Relaxed structures: Fd-3m ZnGa2O4(100) on P-4m2 AlInP2(001) [zincblende (100)]

1 cell of ZnGa2O4(100) on 2 of AlInP2(001), with [01-1] along [110]; the film is strained by −3.9% and −3.9% in the plane and +4.7% along its normal. The learned potential PET-MAD placed the film on the substrate, for up to three pairs of terminations. DFT then relaxed up to 6 Å on each side of the interface, with the rest of the substrate held and the rest of the film rigid, and the same atoms of each slab alone.

The interface (8 Al, 18 Ga, 8 In, 36 O, 16 P and 9 Zn atoms), relaxed in r2SCAN+rVV10:
95
Lattice="3.9996 3.9996 0 -3.9996 3.9996 0 0 0 56" pbc="T T F"
In -0.004 0.006 7.043
P -0.002 2.36 7.345
P -0.002 5.654 7.345
Al 1.999 2.001 8.706
Al 1.997 5.999 8.704
P -2.015 4.001 10.024
P 2.019 3.999 10.025
In 0 0 11.569
In 0 4 11.569
P 0 2 13.118
P 0 5.999 13.118
Al -2 2 14.412
Al 2 2 14.412
P -2 4 15.707
P 2 4 15.707
In 0 0 17.256
In 0 4 17.256
P 0 2 18.806
P 0 5.999 18.806
Al -2 2 20.1
Al 2 2 20.1
P -2 4 21.395
P 2 4 21.395
In -0.002 4.014 22.924
In 0.001 7.989 22.963
P 0.001 2.032 24.471
P -0.012 5.97 24.508
Al -1.982 1.989 25.777
Al 1.969 2.006 25.807
P -2.218 3.98 27.044
P 2.18 4.011 27.084
In -0.04 4.105 28.142
Ga 0.005 0.02 28.648
O 0.097 1.965 28.814
O -0.082 6.067 29.111
Zn 0.885 2.395 30.407
O -3.641 3.989 30.872
Ga 0.25 5.942 30.954
O -1.877 2.037 31.142
O 0.135 3.981 31.28
Ga -1.803 3.856 31.444
O -1.656 5.841 31.437
Zn -0.765 0.937 32.256
O 0.211 5.886 33.238
O -1.662 4.011 33.337
Ga 0.299 3.982 33.395
Ga -1.692 5.967 33.424
O 0.345 2.027 33.511
O 2.23 3.902 33.542
Zn -2.759 2.91 34.501
O 0.347 3.904 35.423
O -1.777 6.02 35.424
Ga 0.285 1.962 35.572
Ga 2.284 3.962 35.572
O -1.652 1.904 35.721
O -3.778 4.02 35.72
Zn -0.716 4.961 36.661
O 0.227 1.899 37.602
O 2.343 4.024 37.603
Ga -1.715 1.962 37.752
Ga -3.715 3.962 37.75
O -1.774 3.899 37.899
O 0.343 6.024 37.898
Zn 1.285 2.96 38.84
O -1.777 2.021 39.781
O -3.653 3.904 39.781
Ga -1.715 3.962 39.929
Ga 0.285 5.961 39.929
O 0.222 4.02 40.078
O -1.652 5.904 40.079
Zn -0.716 0.962 41.019
O -1.657 4.024 41.961
O 0.227 5.899 41.959
Ga 0.284 3.962 42.108
Ga -1.715 5.962 42.109
O 0.343 2.024 42.256
O 2.226 3.899 42.257
Zn -2.659 2.904 43.184
O 0.34 3.902 44.135
O -1.794 6.023 44.156
Ga 0.261 1.977 44.271
O -3.75 4.028 44.347
Ga 2.274 3.978 44.292
O -1.626 1.886 44.454
Zn -0.78 4.865 45.383
Ga -3.599 3.876 46.237
O 2.431 3.972 46.289
O 0.273 1.822 46.454
O -1.784 3.781 46.637
O 0.294 5.998 46.582
Ga -1.658 1.881 46.775
Zn 1.658 2.656 47.514
Ga 0.186 5.701 48.528
O 1.905 5.409 48.578
O -1.43 6.049 49.008

The strained slab of Fd-3m ZnGa2O4(100) alone (18 Ga, 36 O and 9 Zn atoms), relaxed in r2SCAN+rVV10:
63
Lattice="3.9996 3.9996 0 -3.9996 3.9996 0 0 0 33.6" pbc="T T F"
O 0.257 1.859 6.66
O -0.798 6.674 7.204
Ga -0.237 0.347 7.273
Zn 1.264 2.757 7.966
O -1.961 2.017 8.935
Ga 0.112 5.979 8.929
O -3.673 3.975 9.101
O 0.137 4.012 9.109
Ga -1.776 3.838 9.358
O -1.757 5.804 9.413
Zn -0.849 1.066 10.258
O 0.188 5.878 11.174
O -1.65 3.968 11.266
Ga 0.289 3.986 11.35
Ga -1.732 5.952 11.353
O 0.317 2.039 11.491
O 2.205 3.905 11.491
Zn -2.787 2.916 12.443
O 0.323 3.908 13.373
O -1.801 6.024 13.373
Ga 0.262 1.966 13.521
Ga 2.261 3.965 13.521
O -1.675 1.908 13.671
O -3.801 4.024 13.67
Zn -0.739 4.965 14.611
O 0.203 1.903 15.551
O 2.319 4.028 15.553
Ga -1.738 1.966 15.701
Ga -3.739 3.965 15.699
O -1.797 3.903 15.848
O 0.32 6.027 15.848
Zn 1.261 2.964 16.79
O -1.801 2.025 17.73
O -3.676 3.908 17.73
Ga -1.739 3.965 17.878
Ga 0.262 5.965 17.878
O 0.199 4.024 18.027
O -1.675 5.908 18.028
Zn -0.739 0.965 18.968
O -1.68 4.028 19.91
O 0.203 5.903 19.908
Ga 0.261 3.965 20.057
Ga -1.738 5.966 20.059
O 0.32 2.028 20.205
O 2.203 3.903 20.206
Zn -2.683 2.907 21.133
O 0.317 3.905 22.084
O -1.818 6.026 22.105
Ga 0.238 1.981 22.22
Ga 2.251 3.982 22.241
O -3.774 4.032 22.296
O -1.65 1.89 22.403
Zn -0.804 4.869 23.332
Ga -3.623 3.879 24.186
O 2.408 3.976 24.238
O 0.25 1.826 24.403
O 0.27 6.002 24.532
O -1.807 3.785 24.586
Ga -1.681 1.884 24.725
Zn 1.635 2.66 25.463
O 1.882 5.413 26.528
Ga 0.162 5.705 26.477
O -1.453 6.052 26.957

The interface (8 Al, 18 Ga, 8 In, 36 O, 16 P and 9 Zn atoms), relaxed in r2SCAN+rVV10:
95
Lattice="3.9996 3.9996 0 -3.9996 3.9996 0 0 0 56" pbc="T T F"
In -0.004 0.006 6.724
P -0.002 2.36 7.026
P -0.002 5.654 7.026
Al 1.999 2.001 8.387
Al 1.997 5.999 8.385
P -2.015 4.001 9.705
P 2.019 3.999 9.706
In 0 0 11.25
In 0 4 11.25
P 0 2 12.799
P 0 5.999 12.799
Al -2 2 14.094
Al 2 2 14.094
P -2 4 15.388
P 2 4 15.388
In 0 0 16.938
In 0 4 16.938
P 0 2 18.487
P 0 5.999 18.487
Al -2 2 19.782
Al 2 2 19.782
P -2 4 21.076
P 2 4 21.076
In 0 4.013 22.604
In 0.003 7.988 22.65
P 0.016 2.036 24.157
P 0.006 5.963 24.197
Al 1.992 2.124 25.487
Al 2.042 5.941 25.479
P -2.204 4.021 26.78
P 2.442 4.01 26.83
In 0.148 4.173 27.574
Ga -2.362 3.059 28.97
O 0.44 5.743 29.086
O -0.583 3.123 29.347
Zn 0.094 4.505 30.499
O -2.947 3.631 31.151
O -0.814 1.37 31.465
Ga 1.031 1.511 31.611
Ga 3.165 3.528 31.609
O 1.216 3.431 31.664
O -1.002 5.606 31.676
Zn -1.912 2.544 32.49
O 1.174 1.575 33.58
O 3.066 3.432 33.584
Ga 1.117 3.527 33.692
Ga -0.889 5.5 33.7
O -0.835 3.568 33.813
O 1.056 5.466 33.813
Zn 0.108 0.518 34.793
O 1.052 3.577 35.709
O -0.831 5.453 35.71
Ga -0.89 3.516 35.858
Ga 1.11 5.515 35.858
O -0.947 1.579 36.008
O -2.831 3.452 36.007
Zn 2.109 2.515 36.948
O -0.952 3.457 37.888
O 1.173 5.574 37.89
Ga -0.889 1.516 38.038
Ga -2.89 3.515 38.036
O 1.048 1.457 38.185
O 3.172 3.574 38.185
Zn 0.108 4.515 39.127
O -0.831 1.453 40.068
O -2.947 3.577 40.067
Ga 1.11 1.515 40.215
Ga 3.11 3.516 40.215
O 1.169 3.453 40.364
O -0.947 5.579 40.365
Zn -1.89 2.515 41.305
O 1.173 1.574 42.247
O 3.047 3.457 42.245
Ga 1.11 3.515 42.394
Ga -0.889 5.515 42.396
O -0.828 3.574 42.542
O 1.048 5.457 42.543
Zn 0.061 0.563 43.472
O 1.052 3.572 44.425
O -0.833 5.438 44.43
Ga -0.863 3.494 44.562
Ga 1.119 5.526 44.564
O -0.958 1.602 44.743
O -2.799 3.509 44.651
Zn 1.997 2.408 45.659
O 1.094 5.67 46.507
Ga -2.924 3.636 46.565
O -1.016 3.462 46.826
O 3.175 3.5 46.814
Ga -1.035 1.496 46.986
O 0.89 1.457 46.984
Zn 0.108 4.726 47.949
Ga 2.627 3.142 48.646
O 2.051 4.805 48.715
O -0.872 5.635 49.269

The strained slab of Fd-3m ZnGa2O4(100) alone (18 Ga, 36 O and 9 Zn atoms), relaxed in r2SCAN+rVV10:
63
Lattice="3.9996 3.9996 0 -3.9996 3.9996 0 0 0 33.6" pbc="T T F"
O -0.976 3.513 6.672
O -0.158 6.454 7.219
Ga -2.487 3.016 7.287
Zn -0.076 4.517 7.979
O -0.816 1.292 8.948
Ga 3.146 3.366 8.943
O 1.179 3.39 9.122
O -2.858 3.58 9.115
Ga 1.004 1.478 9.371
O -1.03 5.496 9.426
Zn -1.767 2.404 10.272
O 3.044 3.441 11.187
O 1.135 1.604 11.279
Ga 1.152 3.542 11.363
Ga -0.882 5.521 11.366
O -0.795 3.57 11.504
O 1.071 5.458 11.504
Zn 0.082 0.467 12.456
O 1.073 3.577 13.386
O -0.81 5.452 13.386
Ga -0.869 3.515 13.534
Ga 1.131 5.514 13.534
O -0.927 1.578 13.684
O -2.81 3.452 13.683
Zn 2.13 2.514 14.624
O -0.932 3.457 15.564
O 1.193 5.573 15.566
Ga -0.869 1.515 15.714
Ga -2.869 3.514 15.713
O 1.068 1.456 15.862
O 3.193 3.573 15.861
Zn 0.129 4.515 16.803
O -0.81 1.453 17.744
O -2.927 3.577 17.743
Ga 1.131 1.515 17.892
Ga 3.131 3.515 17.892
O 1.189 3.452 18.04
O -0.927 5.578 18.041
Zn -1.869 2.514 18.981
O 1.193 1.573 19.923
O 3.068 3.457 19.922
Ga 1.131 3.514 20.07
Ga -0.869 5.515 20.072
O -0.807 3.573 20.218
O 1.068 5.456 20.219
Zn 0.082 0.563 21.149
O 1.073 3.571 22.101
O -0.812 5.438 22.106
Ga -0.843 3.494 22.238
Ga 1.14 5.525 22.24
O -2.778 3.509 22.328
O -0.937 1.602 22.42
Zn 2.017 2.407 23.335
Ga -2.903 3.635 24.242
O 1.115 5.67 24.183
O -0.995 3.462 24.502
O 3.196 3.499 24.49
Ga -1.015 1.495 24.662
O 0.911 1.456 24.66
Zn 0.129 4.725 25.626
Ga 2.648 3.141 26.322
O 2.072 4.805 26.391
O -0.851 5.634 26.945
